Relaxed surfaces of YbNiAl2 (Cmcm)

Miller indices refer to the conventional cell with roughly a = 4.0 Å, b = 9.9 Å, c = 6.8 Å. A slab's termination, or an adsorbate's site, needn't be the most stable one. Unless it was free, the lattice is the bulk crystal's, which may come from another functional.

A (010) slab (8 Al, 4 Ni and 4 Yb atoms), relaxed in RPBE:
16
Lattice="4.0645 0 0 0 7.1118 0 0 0 24.3813" pbc="T T F"
Yb 0 5.334 7.767
Al 2.032 0.453 8.834
Al 2.032 3.103 8.834
Ni 0 1.778 9.293
Ni 2.032 5.334 9.853
Al 0 3.935 10.596
Al 0 6.733 10.596
Yb 2.032 1.778 11.682
Yb 2.032 5.334 12.699
Al 0 0.379 13.785
Al 0 3.177 13.785
Ni 2.032 1.778 14.528
Ni 0 5.334 15.088
Al 2.032 4.009 15.547
Al 2.032 6.659 15.547
Yb 0 1.778 16.614

A (010) slab with C added as an adsorbate (16 Al, 1 C, 8 Ni and 8 Yb atoms), relaxed in RPBE with the first 18 atoms held:
33
Lattice="-8.1289 0 0 -4.0645 -7.1118 0 0 0 24.3813" pbc="T T F"
Yb -8.129 -1.778 6.517
Yb -4.064 -1.778 6.517
Al -10.161 -6.659 7.584
Al -6.097 -6.659 7.584
Al -10.161 -4.009 7.584
Al -6.097 -4.009 7.584
Ni -8.129 -5.334 8.043
Ni -4.064 -5.334 8.043
Ni -6.097 -1.778 8.603
Ni -2.032 -1.778 8.603
Al -8.129 -3.177 9.346
Al -4.064 -3.177 9.346
Al -8.129 -0.379 9.346
Al -4.064 -0.379 9.346
Yb -10.161 -5.334 10.432
Yb -6.097 -5.334 10.432
Yb -6.097 -1.778 11.449
Yb -2.032 -1.778 11.449
Al -8.129 -6.76 12.506
Al -4.064 -6.712 12.451
Al -4.064 -3.935 12.537
Al -8.129 -4.004 12.637
Ni -10.192 -5.345 13.217
Ni -6.066 -5.345 13.217
Ni -8.129 -1.635 13.839
Ni -4.064 -1.829 13.909
Al -6.036 -0.436 14.262
Al -2.093 -0.436 14.262
Al -6.114 -3.152 14.438
Al -2.015 -3.152 14.438
C -8.129 -3.265 14.743
Yb -4.064 -5.454 15.34
Yb -8.129 -5.453 15.45

A (010) slab with C added as an adsorbate (16 Al, 1 C, 8 Ni and 8 Yb atoms), relaxed in RPBE with the first 18 atoms held:
33
Lattice="-8.1289 0 0 -4.0645 -7.1118 0 0 0 24.3813" pbc="T T F"
Yb -8.129 -1.778 6.517
Yb -4.064 -1.778 6.517
Al -10.161 -6.659 7.584
Al -6.097 -6.659 7.584
Al -10.161 -4.009 7.584
Al -6.097 -4.009 7.584
Ni -8.129 -5.334 8.043
Ni -4.064 -5.334 8.043
Ni -6.097 -1.778 8.603
Ni -2.032 -1.778 8.603
Al -8.129 -3.177 9.346
Al -4.064 -3.177 9.346
Al -8.129 -0.379 9.346
Al -4.064 -0.379 9.346
Yb -10.161 -5.334 10.432
Yb -6.097 -5.334 10.432
Yb -6.097 -1.778 11.449
Yb -2.032 -1.778 11.449
Al -8.125 -6.742 12.573
Al -4.068 -6.742 12.573
Al -8.125 -3.926 12.573
Al -4.068 -3.926 12.573
Ni -6.097 -5.334 13.138
Ni -10.161 -5.334 13.238
Ni -8.129 -1.778 13.95
Ni -4.064 -1.778 13.95
Al -2.032 -3.069 14.337
Al -6.097 -0.487 14.337
Al -6.097 -3.266 14.427
Al -2.032 -0.29 14.427
C -6.097 -5.334 15.103
Yb -8.32 -5.334 15.547
Yb -3.873 -5.334 15.547
